Relaxed crystal structures

V3In2Sn5 (P6/mmm), relaxed in r2SCAN:
{"group": "P6/mmm", "cell": {"a": 5.368, "c": 10.987}, "sites": [["V", "3f", 0.5, 0, 0], ["In", "2d", "1/3", "2/3", 0.5], ["Sn", "1a", 0, 0, 0], ["Sn", "4h", "1/3", "2/3", 0.2154]]}

V3In2Sn5 (Fmm2), relaxed in r2SCAN:
{"group": "Fmm2", "cell": {"a": 12.038, "b": 15.094, "c": 10.074}, "sites": [["V", "4a", 0, 0, 0], ["V", "4a", 0, 0, 0.2931], ["V", "16e", 0.1614, 0.1934, 0.645], ["In", "8c", 0, 0.1604, 0.4394], ["In", "8d", 0.1721, 0, 0.797], ["Sn", "8b", 0.25, 0.25, 0.3954], ["Sn", "8c", 0, 0.148, 0.8381], ["Sn", "8d", 0.1616, 0, 0.505], ["Sn", "16e", 0.1357, 0.1148, 0.1505]]}

Ru3In2Sn5 (I-43m), no spin, relaxed in r2SCAN:
{"group": "I-43m", "cell": {"a": 9.398}, "sites": [["Ru", "12e", 0.3463, 0, 0], ["In", "8c", 0.1714, 0.1714, 0.1714], ["Sn", "8c", 0.3535, 0.3535, 0.3535], ["Sn", "12d", 0.25, 0.5, 0]]}

V3In2Sn5 (P-1), relaxed in r2SCAN:
{"group": "P-1", "cell": {"a": 5.513, "b": 5.61, "c": 16.669, "alpha": 84.91, "beta": 93.5, "gamma": 120.58}, "sites": [["V", "2i", 0.2604, 0.4989, 0.0017], ["V", "2i", 0.7712, -0.0596, 0.2797], ["V", "2i", 0.7716, 0.4393, 0.283], ["Sn", "2i", 0.2524, -0.0148, 0.0492], ["Sn", "2i", 0.5978, 0.6384, 0.14], ["Sn", "2i", 0.9225, 0.3005, 0.1386], ["Sn", "2i", 0.2692, -0.051, 0.2389], ["Sn", "2i", 0.2761, 0.4299, 0.3227], ["In", "2i", 0.682, 0.1045, 0.4298], ["In", "2i", 0.9434, 0.7381, 0.4246]]}

V3In2Sn5 (Amm2), relaxed in r2SCAN:
{"group": "Amm2", "cell": {"a": 2.982, "b": 9.09, "c": 16.641}, "sites": [["V", "2b", 0.5, 0, 0.15], ["V", "4e", 0.5, 0.2357, 0.9131], ["Sn", "2a", 0, 0, -0.004], ["Sn", "2a", 0, 0, 0.8061], ["Sn", "4d", 0, 0.2978, 0.0939], ["In", "4d", 0, 0.1704, 0.269], ["Sn", "2a", 0, 0, 0.4373]]}

V3In2Sn5 (Cmce), relaxed in r2SCAN:
{"group": "Cmce", "cell": {"a": 40.007, "b": 6.757, "c": 6.75}, "sites": [["V", "8d", 0.0333, 0, 0], ["V", "8d", 0.1063, 0, 0], ["V", "8d", 0.1722, 0, 0], ["Sn", "8f", 0, 0.1509, 0.3494], ["Sn", "16g", 0.0703, 0.2897, 0.2103], ["Sn", "16g", 0.1412, 0.1517, 0.3488], ["In", "16g", 0.2137, 0.253, 0.245]]}

V3In2Sn5 (Amm2), relaxed in r2SCAN:
{"group": "Amm2", "cell": {"a": 4.685, "b": 4.699, "c": 182.324}, "sites": [["V", "2b", 0.5, 0, 0.0089], ["V", "2a", 0, 0, 0.5088], ["V", "2a", 0, 0, 0.0154], ["V", "2b", 0.5, 0, 0.5159], ["V", "2a", 0, 0, 0.0332], ["V", "2b", 0.5, 0, 0.5331], ["V", "2b", 0.5, 0, 0.04], ["V", "2a", 0, 0, 0.54], ["V", "2b", 0.5, 0, 0.0575], ["V", "2a", 0, 0, 0.5575], ["V", "2a", 0, 0, 0.0643], ["V", "2b", 0.5, 0, 0.5643], ["V", "2a", 0, 0, 0.0818], ["V", "2b", 0.5, 0, 0.5818], ["V", "2b", 0.5, 0, 0.0886], ["V", "2a", 0, 0, 0.5886], ["V", "2b", 0.5, 0, 0.1061], ["V", "2a", 0, 0, 0.6061], ["V", "2a", 0, 0, 0.1129], ["V", "2b", 0.5, 0, 0.6129], ["V", "2a", 0, 0, 0.1304], ["V", "2b", 0.5, 0, 0.6304], ["V", "2b", 0.5, 0, 0.1372], ["V", "2a", 0, 0, 0.6372], ["Sn", "2a", 0, 0, -0.0008], ["Sn", "2b", 0.5, 0, 0.5006], ["Sn", "2b", 0.5, 0, 0.0245], ["Sn", "2a", 0, 0, 0.5244], ["Sn", "2a", 0, 0, 0.0487], ["Sn", "2b", 0.5, 0, 0.5487], ["Sn", "2b", 0.5, 0, 0.0731], ["Sn", "2a", 0, 0, 0.5731], ["Sn", "2a", 0, 0, 0.0974], ["Sn", "2b", 0.5, 0, 0.5974], ["Sn", "2b", 0.5, 0, 0.1217], ["Sn", "2a", 0, 0, 0.6217], ["Sn", "2a", 0, 0, 0.1463], ["Sn", "2b", 0.5, 0, 0.6463], ["In", "2b", 0.5, 0, 0.1606], ["In", "2a", 0, 0, 0.6604], ["In", "2a", 0, 0, 0.1742], ["In", "2b", 0.5, 0, 0.6745], ["In", "2b", 0.5, 0, 0.1873], ["In", "2a", 0, 0, 0.6873], ["In", "2a", 0, 0, 0.2004], ["In", "2b", 0.5, 0, 0.7007], ["In", "2b", 0.5, 0, 0.2137], ["In", "2a", 0, 0, 0.714], ["In", "2a", 0, 0, 0.2269], ["In", "2b", 0.5, 0, 0.7269], ["In", "2b", 0.5, 0, 0.2395], ["In", "2a", 0, 0, 0.7409], ["In", "2a", 0, 0, 0.2543], ["In", "2b", 0.5, 0, 0.7525], ["Sn", "2b", 0.5, 0, 0.2647], ["Sn", "2b", 0.5, 0, 0.7742], ["Sn", "2a", 0, 0, 0.7832], ["Sn", "2a", 0, 0, 0.2921], ["Sn", "2b", 0.5, 0, 0.301], ["Sn", "2b", 0.5, 0, 0.8099], ["Sn", "2a", 0, 0, 0.8189], ["Sn", "2a", 0, 0, 0.3278], ["Sn", "2b", 0.5, 0, 0.3367], ["Sn", "2b", 0.5, 0, 0.8456], ["Sn", "2a", 0, 0, 0.8545], ["Sn", "2a", 0, 0, 0.3634], ["Sn", "2b", 0.5, 0, 0.3724], ["Sn", "2b", 0.5, 0, 0.8813], ["Sn", "2a", 0, 0, 0.8902], ["Sn", "2a", 0, 0, 0.3991], ["Sn", "2b", 0.5, 0, 0.4081], ["Sn", "2b", 0.5, 0, 0.917], ["Sn", "2a", 0, 0, 0.9259], ["Sn", "2a", 0, 0, 0.4348], ["Sn", "2b", 0.5, 0, 0.4437], ["Sn", "2b", 0.5, 0, 0.9526], ["Sn", "2a", 0, 0, 0.9616], ["Sn", "2a", 0, 0, 0.4705], ["Sn", "2b", 0.5, 0, 0.4796], ["Sn", "2b", 0.5, 0, 0.9888]]}

V3In2Sn5 (P4/mbm), relaxed in r2SCAN:
{"group": "P4/mbm", "cell": {"a": 6.765, "c": 38.32}, "sites": [["V", "4e", 0, 0, 0.0397], ["V", "4e", 0, 0, 0.1106], ["V", "4e", 0, 0, 0.1832], ["V", "4e", 0, 0, 0.254], ["V", "4e", 0, 0, 0.3261], ["V", "4e", 0, 0, 0.3953], ["In", "4g", 0.2454, 0.7454, 0], ["Sn", "8k", 0.1581, 0.6581, 0.0757], ["Sn", "8k", 0.3327, 0.8327, 0.1472], ["Sn", "8k", 0.159, 0.659, 0.2185], ["Sn", "8k", 0.3331, 0.8331, 0.29], ["Sn", "8k", 0.1567, 0.6567, 0.3609], ["In", "8k", 0.2558, 0.7558, 0.4386], ["In", "2b", 0, 0, 0.5], ["In", "2c", 0, 0.5, 0.5]]}

V3In2Sn5 (C2/m), relaxed in r2SCAN:
{"group": "C2/m", "cell": {"a": 9.501, "b": 5.54, "c": 17.126, "beta": 99.49}, "sites": [["V", "4g", 0, 0.2503, 0], ["V", "8j", 0.084, 0.2495, 0.2837], ["Sn", "4i", 0.2646, 0, 0.0497], ["Sn", "4i", 0.6289, 0, 0.1417], ["Sn", "4i", 0.9564, 0, 0.1414], ["Sn", "4i", 0.32, 0, 0.2353], ["Sn", "4i", 0.8463, 0, 0.3229], ["In", "4i", 0.2157, 0, 0.4226], ["In", "4i", 0.5725, 0, 0.4291]]}

V4InSn7 (Amm2), relaxed in r2SCAN:
{"group": "Amm2", "cell": {"a": 5.613, "b": 9.661, "c": 9.562}, "sites": [["V", "8f", 0.2627, 0.2473, 0], ["In", "2a", 0, 0, 0.4648], ["Sn", "2a", 0, 0, 0.0355], ["Sn", "2b", 0.5, 0, 0.5926], ["Sn", "2b", 0.5, 0, 0.8954], ["Sn", "4d", 0, 0.2171, 0.7507], ["Sn", "4e", 0.5, 0.1499, 0.2503]]}

V3In2Sn5 (P-1), relaxed in r2SCAN:
{"group": "P-1", "cell": {"a": 5.559, "b": 5.528, "c": 65.879, "alpha": 91.53, "beta": 89.34, "gamma": 120.09}, "sites": [["V", "2i", 0.0003, 0.5135, 0.0361], ["V", "2i", 0.5033, 0.5135, 0.0361], ["V", "2i", 0.0028, 0.5384, 0.11], ["V", "2i", 0.5053, 0.5384, 0.11], ["V", "2i", 0.0072, 0.5621, 0.1822], ["V", "2i", 0.5047, 0.5621, 0.1822], ["V", "2i", 0.0094, 0.5866, 0.2559], ["V", "2i", 0.5067, 0.5867, 0.2559], ["V", "2i", 0.0098, 0.6119, 0.3281], ["V", "2i", 0.5125, 0.6121, 0.3281], ["V", "2i", 0.0098, 0.6343, 0.4018], ["V", "2i", 0.5146, 0.6366, 0.4021], ["Sn", "2i", 0.3366, 0.6736, 0], ["Sn", "2i", 0.0028, 0.0136, 0.0292], ["Sn", "2i", 0.5005, 0.0149, 0.0508], ["Sn", "2i", 0.5023, 0.0312, 0.0968], ["Sn", "2i", 0.0051, 0.0434, 0.1206], ["Sn", "2i", 0.0049, 0.0571, 0.1716], ["Sn", "2i", 0.5078, 0.0694, 0.1954], ["Sn", "2i", 0.5094, 0.0853, 0.2418], ["Sn", "2i", 0.0072, 0.0872, 0.2641], ["Sn", "2i", 0.012, 0.1113, 0.3196], ["Sn", "2i", 0.51, 0.1135, 0.3421], ["Sn", "2i", 0.5099, 0.1278, 0.3883], ["Sn", "2i", 0.0153, 0.1409, 0.4099], ["Sn", "2i", 0.8192, 0.6589, 0.0732], ["In", "2i", 0.1764, 0.3728, 0.0733], ["Sn", "2i", 0.3444, 0.7293, 0.1461], ["Sn", "2i", 0.6657, 0.3711, 0.1461], ["In", "2i", 0.8315, 0.7235, 0.2189], ["Sn", "2i", 0.1939, 0.4479, 0.219], ["Sn", "2i", 0.3489, 0.7782, 0.292], ["Sn", "2i", 0.6701, 0.4203, 0.292], ["Sn", "2i", 0.8274, 0.7559, 0.3649], ["In", "2i", 0.1859, 0.4707, 0.3649], ["In", "2i", 0.3444, 0.8055, 0.4381], ["In", "2i", 0.6802, 0.4787, 0.438], ["In", "2i", 0.3007, 0.1521, 0.4737], ["In", "2i", 0.6465, 0.8241, 0.4804], ["In", "2i", -0.0239, 0.4787, 0.4774]]}

V2InSn3 (Cmmm), relaxed in r2SCAN:
{"group": "Cmmm", "cell": {"a": 9.483, "b": 9.706, "c": 5.686}, "sites": [["V", "8m", 0.25, 0.25, 0.2649], ["In", "4g", 0.2299, 0, 0], ["Sn", "4h", 0.347, 0, 0.5], ["Sn", "4i", 0, 0.2678, 0], ["Sn", "4j", 0, 0.1501, 0.5]]}

V3In2Sn5 (Cmmm), relaxed in r2SCAN:
{"group": "Cmmm", "cell": {"a": 9.475, "b": 9.701, "c": 39.118}, "sites": [["V", "8m", 0.25, 0.25, 0.0385], ["V", "8m", 0.25, 0.25, 0.1068], ["V", "8m", 0.25, 0.25, 0.1839], ["V", "8m", 0.25, 0.25, 0.2521], ["V", "8m", 0.25, 0.25, 0.3291], ["V", "8m", 0.25, 0.25, 0.3963], ["In", "4g", 0.2295, 0, 0], ["In", "8o", 0.2282, 0, 0.1453], ["In", "8o", 0.2329, 0, 0.2906], ["In", "8o", 0.2563, 0, 0.4395], ["In", "4f", 0.25, 0.25, 0.5], ["Sn", "4i", 0, 0.2681, 0], ["Sn", "8n", 0, 0.2691, 0.1453], ["Sn", "8n", 0, 0.2645, 0.2908], ["Sn", "8n", 0, 0.2451, 0.439], ["Sn", "8o", 0.3469, 0, 0.0727], ["Sn", "8o", 0.3469, 0, 0.2179], ["Sn", "8o", 0.3467, 0, 0.3631], ["Sn", "8n", 0, 0.15, 0.0727], ["Sn", "8n", 0, 0.15, 0.2179], ["Sn", "8n", 0, 0.1499, 0.3638], ["Sn", "2c", 0.5, 0, 0.5], ["Sn", "2d", 0, 0, 0.5]]}

V3In2Sn5 (Amm2), relaxed in r2SCAN:
{"group": "Amm2", "cell": {"a": 5.646, "b": 64.982, "c": 9.65}, "sites": [["V", "8f", 0.2569, 0.1831, 0], ["V", "8f", 0.2569, 0.1836, 0.4987], ["V", "8f", 0.2631, 0.0367, 0.0023], ["V", "8f", 0.2631, 0.0367, 0.4969], ["V", "8f", 0.2628, 0.1101, 0.5026], ["V", "8f", 0.2631, 0.11, 0.9965], ["In", "4d", 0, 0.0417, 0.7496], ["In", "4d", 0, 0.1156, 0.2495], ["In", "4d", 0, 0.222, 0.0425], ["In", "4d", 0, 0.2226, 0.4265], ["In", "4d", 0, 0.2404, 0.7261], ["In", "4e", 0.5, 0.2215, 0.9459], ["In", "4e", 0.5, 0.2219, 0.5753], ["In", "4e", 0.5, 0.2415, 0.271], ["Sn", "2a", 0, 0, 0.5381], ["Sn", "2a", 0, 0, 0.9611], ["Sn", "2b", 0.5, 0, 0.0995], ["Sn", "2b", 0.5, 0, 0.3998], ["Sn", "4d", 0, 0.0314, 0.2496], ["Sn", "4d", 0, 0.0732, 0.0319], ["Sn", "4d", 0, 0.0733, 0.4672], ["Sn", "4d", 0, 0.1049, 0.7495], ["Sn", "4d", 0, 0.1464, 0.964], ["Sn", "4d", 0, 0.1467, 0.5345], ["Sn", "4d", 0, 0.1782, 0.249], ["Sn", "4d", 0, 0.1926, 0.7492], ["Sn", "4e", 0.5, 0.0224, 0.7495], ["Sn", "4e", 0.5, 0.052, 0.2495], ["Sn", "4e", 0.5, 0.0733, 0.5993], ["Sn", "4e", 0.5, 0.0732, 0.8996], ["Sn", "4e", 0.5, 0.0965, 0.2497], ["Sn", "4e", 0.5, 0.1259, 0.7496], ["Sn", "4e", 0.5, 0.1465, 0.0989], ["Sn", "4e", 0.5, 0.1467, 0.4005], ["Sn", "4e", 0.5, 0.1714, 0.7493], ["Sn", "4e", 0.5, 0.1961, 0.249]]}

V3In2Sn5 (Pmc21), relaxed in r2SCAN:
{"group": "Pmc2_1", "cell": {"a": 5.621, "b": 46.525, "c": 6.799}, "sites": [["V", "4c", 0.2627, 0.0362, 0.4893], ["V", "4c", 0.2625, 0.1099, 0], ["V", "4c", 0.2627, 0.182, 0.4999], ["V", "4c", 0.2627, 0.2558, -0.0112], ["V", "4c", 0.2624, 0.3284, 0.4896], ["V", "4c", 0.2572, 0.3996, -0.0119], ["Sn", "2b", 0.5, 0.0149, 0.8417], ["Sn", "2a", 0, 0.0043, 0.2082], ["Sn", "2b", 0.5, 0.0868, 0.6526], ["Sn", "2b", 0.5, 0.0587, 0.144], ["Sn", "2a", 0, 0.0781, 0.278], ["In", "2a", 0, 0.068, 0.7793], ["Sn", "2b", 0.5, 0.1609, 0.8517], ["Sn", "2b", 0.5, 0.1309, 0.3516], ["Sn", "2a", 0, 0.1515, 0.2124], ["Sn", "2a", 0, 0.1404, 0.7124], ["Sn", "2b", 0.5, 0.2333, 0.6435], ["Sn", "2b", 0.5, 0.2052, 0.1522], ["In", "2a", 0, 0.2242, 0.2802], ["Sn", "2a", 0, 0.2138, 0.7785], ["Sn", "2b", 0.5, 0.3069, 0.8401], ["Sn", "2b", 0.5, 0.2771, 0.3408], ["Sn", "2a", 0, 0.2967, 0.2051], ["Sn", "2a", 0, 0.2865, 0.7014], ["Sn", "2b", 0.5, 0.3803, 0.64], ["Sn", "2b", 0.5, 0.3504, 0.1433], ["Sn", "2a", 0, 0.3696, 0.2756], ["Sn", "2a", 0, 0.3595, 0.7706], ["In", "2b", 0.5, 0.45, 0.8441], ["In", "2b", 0.5, 0.4239, 0.3293], ["In", "2a", 0, 0.4399, 0.242], ["In", "2a", 0, 0.434, 0.7018], ["In", "2b", 0.5, 0.4869, 0.4354], ["In", "2a", 0, 0.5019, 1.1672]]}

V3In2Sn5 (C2/m), relaxed in r2SCAN:
{"group": "C2/m", "cell": {"a": 9.594, "b": 5.533, "c": 65.904, "beta": 90.07}, "sites": [["V", "8j", 0.25, 0.25, 0.0362], ["V", "8j", 0.2507, 0.25, 0.1088], ["V", "8j", 0.2513, 0.25, 0.1817], ["V", "8j", 0.252, 0.25, 0.2543], ["V", "8j", 0.2529, 0.25, 0.3267], ["V", "8j", 0.2524, 0.2501, 0.3991], ["Sn", "4i", 0.3236, 0, 0], ["In", "4i", -0.0001, 0, 0.0278], ["Sn", "4i", 0.5001, 0, 0.0492], ["Sn", "4i", 0.5006, 0, 0.0959], ["Sn", "4i", 0.0008, 0, 0.1202], ["In", "4i", 0.0012, 0, 0.1698], ["Sn", "4i", 0.5014, 0, 0.1935], ["Sn", "4i", 0.5019, 0, 0.2399], ["Sn", "4i", 0.0021, 0, 0.2624], ["In", "4i", 0.0028, 0, 0.3176], ["Sn", "4i", 0.5031, 0, 0.3394], ["Sn", "4i", 0.5029, 0, 0.3872], ["Sn", "4i", 0.002, 0, 0.4114], ["Sn", "4i", 0.8346, 0, 0.0726], ["Sn", "4i", 0.1662, 0, 0.0726], ["Sn", "4i", 0.334, 0, 0.1454], ["Sn", "4i", 0.668, 0, 0.1454], ["Sn", "4i", 0.8353, 0, 0.2176], ["Sn", "4i", 0.1681, 0, 0.2176], ["Sn", "4i", 0.333, 0, 0.2907], ["Sn", "4i", 0.6718, 0, 0.2907], ["Sn", "4i", 0.8382, 0, 0.3631], ["Sn", "4i", 0.1682, 0, 0.363], ["In", "4i", 0.3483, 0, 0.435], ["In", "4i", 0.6823, 0, 0.4369], ["In", "4i", 0.0597, 0, 0.4601], ["In", "4i", 0.4258, 0, 0.4787], ["In", "4i", 0.7618, 0, 0.4831]]}

V3In2Sn5 (Pmc21), no spin, relaxed in r2SCAN:
{"group": "Pmc2_1", "cell": {"a": 5.414, "b": 46.266, "c": 6.785}, "sites": [["V", "4c", 0.2597, 0.0361, 0.4884], ["V", "4c", 0.2588, 0.1101, -0.0004], ["V", "4c", 0.2588, 0.1819, 0.4995], ["V", "4c", 0.2597, 0.2559, -0.0121], ["V", "4c", 0.2581, 0.3285, 0.4893], ["V", "4c", 0.2539, 0.3995, -0.0121], ["Sn", "2b", 0.5, 0.0148, 0.8399], ["Sn", "2a", 0, 0.0054, 0.1996], ["Sn", "2b", 0.5, 0.0868, 0.6513], ["Sn", "2b", 0.5, 0.0588, 0.1439], ["Sn", "2a", 0, 0.0792, 0.2859], ["In", "2a", 0, 0.0665, 0.7882], ["Sn", "2b", 0.5, 0.1607, 0.8482], ["Sn", "2b", 0.5, 0.1312, 0.3485], ["Sn", "2a", 0, 0.153, 0.2033], ["Sn", "2a", 0, 0.1389, 0.7031], ["Sn", "2b", 0.5, 0.2332, 0.6435], ["Sn", "2b", 0.5, 0.2052, 0.1517], ["In", "2a", 0, 0.2256, 0.2892], ["Sn", "2a", 0, 0.2126, 0.7869], ["Sn", "2b", 0.5, 0.3065, 0.8378], ["Sn", "2b", 0.5, 0.2773, 0.3396], ["Sn", "2a", 0, 0.2978, 0.1973], ["Sn", "2a", 0, 0.2855, 0.6945], ["Sn", "2b", 0.5, 0.3797, 0.6453], ["Sn", "2b", 0.5, 0.3502, 0.1437], ["Sn", "2a", 0, 0.3711, 0.2851], ["Sn", "2a", 0, 0.3579, 0.7808], ["In", "2b", 0.5, 0.451, 0.8702], ["In", "2b", 0.5, 0.4223, 0.3274], ["In", "2a", 0, 0.4423, 0.2116], ["In", "2a", 0, 0.4314, 0.6893], ["In", "2b", 0.5, 0.4847, 0.4561], ["In", "2a", 0, 0.5049, 1.2042]]}

V3In2Sn5 (Amm2), no spin, relaxed in r2SCAN:
{"group": "Amm2", "cell": {"a": 4.603, "b": 4.603, "c": 185.703}, "sites": [["V", "2b", 0.5, 0, 0.0094], ["V", "2a", 0, 0, 0.5089], ["V", "2a", 0, 0, 0.0149], ["V", "2b", 0.5, 0, 0.5155], ["V", "2a", 0, 0, 0.033], ["V", "2b", 0.5, 0, 0.5329], ["V", "2b", 0.5, 0, 0.0391], ["V", "2a", 0, 0, 0.5391], ["V", "2b", 0.5, 0, 0.0568], ["V", "2a", 0, 0, 0.5568], ["V", "2a", 0, 0, 0.063], ["V", "2b", 0.5, 0, 0.5629], ["V", "2a", 0, 0, 0.0807], ["V", "2b", 0.5, 0, 0.5807], ["V", "2b", 0.5, 0, 0.0869], ["V", "2a", 0, 0, 0.5868], ["V", "2b", 0.5, 0, 0.1046], ["V", "2a", 0, 0, 0.6046], ["V", "2a", 0, 0, 0.1108], ["V", "2b", 0.5, 0, 0.6108], ["V", "2a", 0, 0, 0.1284], ["V", "2b", 0.5, 0, 0.6284], ["V", "2b", 0.5, 0, 0.1345], ["V", "2a", 0, 0, 0.6345], ["Sn", "2a", 0, 0, -0.0011], ["Sn", "2b", 0.5, 0, 0.5004], ["Sn", "2b", 0.5, 0, 0.0241], ["Sn", "2a", 0, 0, 0.524], ["Sn", "2a", 0, 0, 0.048], ["Sn", "2b", 0.5, 0, 0.5479], ["Sn", "2b", 0.5, 0, 0.0718], ["Sn", "2a", 0, 0, 0.5718], ["Sn", "2a", 0, 0, 0.0957], ["Sn", "2b", 0.5, 0, 0.5957], ["Sn", "2b", 0.5, 0, 0.1196], ["Sn", "2a", 0, 0, 0.6196], ["Sn", "2a", 0, 0, 0.1439], ["Sn", "2b", 0.5, 0, 0.6438], ["In", "2b", 0.5, 0, 0.1576], ["In", "2a", 0, 0, 0.6586], ["In", "2a", 0, 0, 0.172], ["In", "2b", 0.5, 0, 0.6718], ["In", "2b", 0.5, 0, 0.1848], ["In", "2a", 0, 0, 0.6848], ["In", "2a", 0, 0, 0.1981], ["In", "2b", 0.5, 0, 0.6981], ["In", "2b", 0.5, 0, 0.2113], ["In", "2a", 0, 0, 0.7116], ["In", "2a", 0, 0, 0.2247], ["In", "2b", 0.5, 0, 0.7246], ["In", "2b", 0.5, 0, 0.2375], ["In", "2a", 0, 0, 0.7387], ["In", "2a", 0, 0, 0.2522], ["In", "2b", 0.5, 0, 0.7504], ["Sn", "2b", 0.5, 0, 0.2627], ["Sn", "2b", 0.5, 0, 0.7721], ["Sn", "2a", 0, 0, 0.7811], ["Sn", "2a", 0, 0, 0.2901], ["Sn", "2b", 0.5, 0, 0.299], ["Sn", "2b", 0.5, 0, 0.8079], ["Sn", "2a", 0, 0, 0.8168], ["Sn", "2a", 0, 0, 0.3257], ["Sn", "2b", 0.5, 0, 0.3346], ["Sn", "2b", 0.5, 0, 0.8436], ["Sn", "2a", 0, 0, 0.8525], ["Sn", "2a", 0, 0, 0.3614], ["Sn", "2b", 0.5, 0, 0.3703], ["Sn", "2b", 0.5, 0, 0.8792], ["Sn", "2a", 0, 0, 0.8881], ["Sn", "2a", 0, 0, 0.397], ["Sn", "2b", 0.5, 0, 0.4059], ["Sn", "2b", 0.5, 0, 0.9148], ["Sn", "2a", 0, 0, 0.9238], ["Sn", "2a", 0, 0, 0.4327], ["Sn", "2b", 0.5, 0, 0.4416], ["Sn", "2b", 0.5, 0, 0.9505], ["Sn", "2a", 0, 0, 0.9594], ["Sn", "2a", 0, 0, 0.4684], ["Sn", "2b", 0.5, 0, 0.4774], ["Sn", "2b", 0.5, 0, 0.987]]}

V3In2Sn5 (C2/m), relaxed in r2SCAN:
{"group": "C2/m", "cell": {"a": 9.527, "b": 5.472, "c": 36.899, "beta": 93.38}, "sites": [["V", "4i", 0.0145, 0, 0.0634], ["V", "4i", 0.0432, 0, 0.1903], ["V", "8j", 0.2062, 0.2495, 0.8098], ["V", "8j", 0.2355, 0.25, 0.9366], ["In", "4i", 0.2362, 0, 0.4142], ["In", "4i", 0.2451, 0, 0.3313], ["In", "4i", 0.4124, 0, 0.6445], ["In", "4i", 0.4339, 0, 0.5597], ["Sn", "4i", 0.0898, 0, 0.6669], ["Sn", "4i", 0.1086, 0, 0.7469], ["Sn", "4i", 0.0962, 0, 0.5783], ["Sn", "4i", 0.1375, 0, 0.873], ["Sn", "4i", 0.172, 0, 0.4994], ["Sn", "4i", 0.1667, 0, 0], ["Sn", "4i", 0.1957, 0, 0.127], ["Sn", "4i", 0.2239, 0, 0.2528], ["Sn", "4i", 0.4563, 0, 0.8096], ["Sn", "4i", 0.4854, 0, 0.9364]]}
